Relaxed surfaces of Ti3N2Zn2 (P-3m1)

Miller indices refer to the conventional cell with roughly a = 3.0 Å, c = 11.2 Å. A slab's termination, or an adsorbate's site, needn't be the most stable one. Unless it was free, the lattice is the bulk crystal's, which may come from another functional.

A (0001) slab (4 N, 6 Ti and 4 Zn atoms), relaxed in r2SCAN:
14
Lattice="2.9579 0 0 -1.479 2.5617 0 0 0 35.2399" pbc="T T F"
Zn 1.479 0.854 7.388
Ti 0 1.708 9.565
N 1.479 0.854 10.728
Ti 0 0 11.961
N 0 1.708 13.214
Ti 1.479 0.854 14.377
Zn 0 1.708 16.589
Zn 1.479 0.854 18.651
Ti 0 1.708 20.862
N 1.479 0.854 22.026
Ti 0 0 23.278
N 0 1.708 24.513
Ti 1.479 0.854 25.674
Zn 0 1.708 27.852

A (01-11) slab (20 N, 30 Ti and 20 Zn atoms), relaxed in r2SCAN with the first 22 atoms held:
70
Lattice="2.9579 0 0 0 23.1761 0 0 0 26.9598" pbc="T T F"
N 1.479 2.534 11.539
N 0 14.122 11.539
Ti 0 3.858 12.115
Ti 1.479 15.446 12.115
Ti 0 10.562 12.347
Ti 1.479 22.15 12.347
N 0 0.297 12.922
N 1.479 11.885 12.922
Zn 0 6.393 13.292
Zn 1.479 17.981 13.292
Ti 1.479 1.699 13.48
Ti 0 13.287 13.48
Zn 1.479 8.593 13.668
Zn 0 20.181 13.668
N 0 3.101 14.038
N 1.479 14.689 14.038
Ti 1.479 4.424 14.613
Ti 0 16.012 14.613
Ti 1.479 11.128 14.845
Ti 0 22.716 14.845
N 1.479 0.863 15.42
N 0 12.451 15.42
Ti 0 9.423 7.527
Ti 1.479 21.011 7.527
N 1.479 10.753 7.854
N 0 22.341 7.854
Ti 1.479 0.447 8.566
Ti 0 12.035 8.566
Zn 1.479 7.481 8.888
Zn 0 19.069 8.888
N 0 1.91 8.976
Zn 0 5.325 8.971
N 1.479 13.498 8.976
Zn 1.479 16.913 8.971
Ti 1.479 3.126 9.558
Ti 0 14.714 9.558
Ti 1.479 9.982 9.868
Ti 0 21.57 9.868
N 0 11.311 10.436
N 1.479 22.899 10.436
Ti 0 1.112 11.024
Ti 1.479 12.7 11.024
Zn 1.479 5.891 11.09
Zn 0 17.479 11.09
Zn 0 8.063 11.237
Zn 1.479 19.651 11.237
Zn 1.479 6.923 15.723
Zn 0 18.511 15.723
Ti 0 2.286 15.936
Zn 0 9.095 15.87
Ti 1.479 13.874 15.936
Zn 1.479 20.683 15.87
N 1.479 3.674 16.524
N 0 15.262 16.524
Ti 0 5.004 17.091
Ti 1.479 16.592 17.091
Ti 1.479 0.271 17.402
Ti 0 11.859 17.402
N 0 1.488 17.984
Zn 1.479 9.66 17.989
N 1.479 13.076 17.984
Zn 0 21.248 17.989
Zn 0 7.505 18.072
Zn 1.479 19.093 18.072
Ti 1.479 2.951 18.394
Ti 0 14.539 18.394
N 0 4.233 19.105
N 1.479 15.821 19.105
Ti 1.479 5.563 19.432
Ti 0 17.151 19.432

A (01-12) slab (20 N, 30 Ti and 20 Zn atoms), relaxed in r2SCAN with the first 26 atoms held:
70
Lattice="2.9579 0 0 0 24.8168 0 0 0 26.2915" pbc="T T F"
N 0 2.543 11.077
N 0 14.951 11.077
Ti 1.479 3.955 11.374
Ti 1.479 16.364 11.374
Zn 0 8.906 11.942
Zn 0 21.315 11.942
Zn 1.479 6.675 12.016
Zn 1.479 19.083 12.016
Ti 0 11.626 12.584
Ti 0 24.035 12.584
N 1.479 0.63 12.882
N 1.479 13.038 12.882
Ti 0 2.115 13.146
Ti 0 14.524 13.146
N 1.479 3.601 13.41
N 1.479 16.009 13.41
Ti 0 5.013 13.707
Ti 0 17.421 13.707
Zn 0 7.733 14.349
Zn 1.479 9.964 14.275
Zn 0 20.141 14.349
Zn 1.479 22.372 14.275
Ti 1.479 0.275 14.917
Ti 1.479 12.684 14.917
N 0 1.688 15.215
N 0 14.096 15.215
Ti 0 9.603 8.026
Ti 0 22.012 8.026
N 1.479 10.963 8.12
N 1.479 23.372 8.12
Zn 1.479 4.894 8.246
Zn 1.479 17.303 8.246
Ti 0 12.358 8.58
Ti 0 24.766 8.58
N 1.479 1.465 8.686
N 1.479 13.873 8.686
Ti 0 2.774 9.022
Ti 0 15.182 9.022
Zn 1.479 7.904 9.651
Zn 1.479 20.312 9.651
Zn 0 5.813 10.059
Zn 0 18.221 10.059
Ti 1.479 10.556 10.245
Ti 1.479 22.964 10.245
N 0 11.986 10.549
N 0 24.395 10.549
Ti 1.479 1.056 10.853
Ti 1.479 13.464 10.853
Ti 1.479 3.175 15.438
Ti 1.479 15.583 15.438
N 0 4.653 15.742
N 0 17.061 15.742
Ti 1.479 6.083 16.047
Ti 1.479 18.492 16.047
Zn 0 10.826 16.233
Zn 0 23.235 16.233
Zn 1.479 8.735 16.64
Zn 1.479 21.144 16.64
Ti 0 1.457 17.27
Ti 0 13.865 17.27
N 1.479 2.766 17.606
N 1.479 15.174 17.606
Ti 0 4.281 17.711
Ti 0 16.69 17.711
Zn 1.479 11.745 18.045
Zn 1.479 24.153 18.045
N 1.479 5.676 18.172
N 1.479 18.084 18.172
Ti 0 7.036 18.265
Ti 0 19.444 18.265

A (01-13) slab (20 N, 30 Ti and 20 Zn atoms), relaxed in r2SCAN:
70
Lattice="2.9579 0 0 0 27.3334 0 0 0 23.627" pbc="T T F"
N 1.479 10.742 7.439
N 0 24.409 7.439
N 0 0.069 7.51
N 1.479 13.736 7.51
Zn 0 6.682 7.613
Ti 0 9.408 7.62
Zn 1.479 20.349 7.613
Ti 1.479 23.075 7.62
Ti 1.479 1.402 7.707
Ti 0 12.206 7.663
Ti 0 15.069 7.707
Ti 1.479 25.873 7.663
Zn 1.479 4.49 8.07
Zn 0 18.157 8.07
Zn 1.479 7.984 9.525
Zn 0 21.651 9.525
Ti 1.479 10.715 9.621
Ti 0 24.382 9.621
N 1.479 1.488 9.704
Ti 0 2.943 9.74
N 0 12.166 9.678
Ti 1.479 13.655 9.736
N 0 15.155 9.704
Ti 1.479 16.61 9.74
N 1.479 25.832 9.678
Ti 0 27.322 9.736
Zn 0 5.827 10.12
Zn 1.479 19.494 10.12
Zn 0 9.354 11.54
Zn 1.479 23.021 11.54
Ti 0 12.173 11.73
Ti 1.479 25.839 11.73
Ti 1.479 1.44 11.814
N 0 2.95 11.797
N 1.479 13.598 11.83
Ti 0 15.107 11.814
N 1.479 16.617 11.797
N 0 27.264 11.83
Ti 1.479 4.375 11.897
Ti 0 18.042 11.897
Zn 1.479 7.193 12.087
Zn 0 20.86 12.087
Zn 1.479 10.72 13.507
Zn 0 24.387 13.507
N 1.479 1.393 13.923
Ti 0 2.893 13.891
N 1.479 4.382 13.949
Ti 1.479 13.605 13.887
N 0 15.06 13.923
Ti 1.479 16.559 13.891
N 0 18.049 13.949
Ti 0 27.271 13.887
Ti 0 5.832 14.006
Ti 1.479 19.499 14.006
Zn 0 8.563 14.102
Zn 1.479 22.23 14.102
Zn 0 12.057 15.557
Zn 1.479 25.724 15.557
Ti 1.479 1.479 15.92
Ti 0 15.146 15.92
Ti 1.479 4.341 15.964
Ti 1.479 7.139 16.007
Zn 1.479 9.866 16.014
Ti 0 18.008 15.964
Ti 0 20.806 16.007
Zn 0 23.532 16.014
N 0 2.812 16.117
N 1.479 16.479 16.117
N 0 5.805 16.188
N 1.479 19.472 16.188
